Relaxed surfaces of Tl2CdTiTe4 (I-42m)

Miller indices refer to the conventional cell with roughly a = 8.5 Å, c = 7.0 Å. A slab's termination, or an adsorbate's site, needn't be the most stable one. Unless it was free, the lattice is the bulk crystal's, which may come from another functional.

A (110) slab (3 Cd, 12 Te, 3 Ti and 6 Tl atoms), relaxed in r2SCAN+rVV10 with the first 12 atoms held:
24
Lattice="6.8908 0 0 3.4454 6.0933 0 0 0 32.9798" pbc="T T F"
Te 4.987 0 12.524
Tl 3.445 3.047 13.443
Tl 6.891 3.047 13.443
Te 1.542 0 14.363
Ti 0 0 16.49
Cd 3.445 0 16.49
Te 5.349 2.127 16.49
Te 8.794 3.966 16.49
Te 1.542 0 18.617
Tl 3.445 3.047 19.537
Tl 6.891 3.047 19.537
Te 4.987 0 20.456
Tl 7.073 3.076 7.852
Te 4.964 0.004 8.223
Ti 3.47 0.02 10.371
Te 5.359 3.989 10.413
Cd 10.299 6.07 10.367
Te 1.886 2.111 10.454
Te 1.886 2.111 22.526
Ti 3.47 0.02 22.609
Te 5.359 3.989 22.566
Cd 10.299 6.07 22.613
Te 4.964 0.004 24.757
Tl 7.073 3.076 25.128

A (110) slab (3 Cd, 12 Te, 3 Ti and 6 Tl atoms), relaxed in r2SCAN+rVV10 with the first 12 atoms held:
24
Lattice="6.8908 0 0 3.4454 6.0933 0 0 0 32.0605" pbc="T T F"
Te 4.987 0 12.524
Tl 3.445 3.047 13.443
Tl 6.891 3.047 13.443
Te 1.542 0 14.363
Ti 0 0 16.49
Cd 3.445 0 16.49
Te 5.349 2.127 16.49
Te 8.794 3.966 16.49
Te 1.542 0 18.617
Tl 3.445 3.047 19.537
Tl 6.891 3.047 19.537
Te 4.987 0 20.456
Tl 3.563 2.998 7.65
Tl 7.008 3.095 7.65
Te 5.088 0 8.148
Ti 3.545 0 10.329
Te 1.954 2.11 10.368
Te 5.399 3.984 10.368
Cd 0.009 0 10.454
Ti 3.367 0 22.535
Te 1.838 2.132 22.48
Te 5.284 3.961 22.48
Cd 6.81 0 22.714
Te 4.816 0 24.68

A (110) slab (3 Cd, 12 Te, 3 Ti and 6 Tl atoms), relaxed in r2SCAN+rVV10 with the first 12 atoms held:
24
Lattice="6.8908 0 0 3.4454 6.0933 0 0 0 32.0605" pbc="T T F"
Te 4.987 0 12.524
Tl 3.445 3.047 13.443
Tl 6.891 3.047 13.443
Te 1.542 0 14.363
Ti 0 0 16.49
Cd 3.445 0 16.49
Te 5.349 2.127 16.49
Te 8.794 3.966 16.49
Te 1.542 0 18.617
Tl 3.445 3.047 19.537
Tl 6.891 3.047 19.537
Te 4.987 0 20.456
Tl 3.59 3.032 7.758
Tl 7.036 3.062 7.758
Te 5.06 0 8.13
Ti 3.547 0 10.329
Cd 6.861 0 10.424
Te 1.917 2.1 10.369
Te 5.362 3.993 10.369
Ti 3.368 0 22.536
Te 1.835 2.129 22.471
Te 5.28 3.964 22.471
Cd 6.815 0 22.701
Te 4.822 0 24.677

A (100) slab (3 Cd, 12 Te, 3 Ti and 6 Tl atoms), relaxed in r2SCAN+rVV10:
24
Lattice="6.8908 0 0 0 8.6172 0 0 0 26.3257" pbc="T T F"
Te 1.939 1.592 7.331
Te 4.952 7.025 7.331
Cd 0 0 8.688
Ti 3.445 0 8.751
Tl 3.445 4.309 9.007
Tl 0 4.309 9.099
Te 5.007 1.485 10.294
Te 1.884 7.132 10.294
Te 1.547 2.781 11.685
Te 5.344 5.836 11.685
Tl 0 0 13.163
Tl 3.445 0 13.163
Ti 0 4.309 13.163
Cd 3.445 4.309 13.163
Te 5.344 2.781 14.641
Te 1.547 5.836 14.641
Te 1.884 1.485 16.032
Te 5.007 7.132 16.032
Tl 0 4.309 17.226
Tl 3.445 4.309 17.319
Cd 0 0 17.637
Ti 3.445 0 17.575
Te 4.952 1.592 18.995
Te 1.939 7.025 18.995

A (310) slab (4 Cd, 16 Te, 4 Ti and 8 Tl atoms), relaxed in r2SCAN+rVV10 with the first 10 atoms held:
32
Lattice="6.8908 0 0 3.4454 13.625 0 0 0 26.6804" pbc="T T F"
Ti 3.445 8.175 11.978
Cd 6.891 8.175 11.978
Te 1.542 1.774 12.8
Te 1.903 6.272 12.929
Tl 3.445 12.262 13.34
Tl 6.891 12.262 13.34
Te 5.349 4.628 13.751
Te 4.987 9.126 13.88
Cd 3.445 2.725 14.703
Ti 6.891 2.725 14.703
Te 8.349 12.758 7.519
Te 1.903 2.013 8.416
Cd 0.001 0.004 9.27
Ti 3.425 0.073 9.373
Te 4.958 7.173 10.121
Te 5.335 11.806 10.408
Tl 6.929 3.692 10.554
Tl 3.51 4.093 10.789
Te 8.788 10.102 11.142
Te 5.016 0.999 11.314
Te 5.347 0.808 15.712
Tl 3.425 6.916 15.722
Te 8.47 9.939 15.741
Tl 6.843 7.04 15.888
Te 1.513 3.701 16.634
Te 5.355 12.62 16.662
Cd 3.479 10.688 17.736
Ti 6.924 10.741 17.708
Tl 7.106 1.271 18.357
Te 5.429 8.776 18.523
Tl 3.671 0.848 18.584
Te 8.456 11.743 19.594
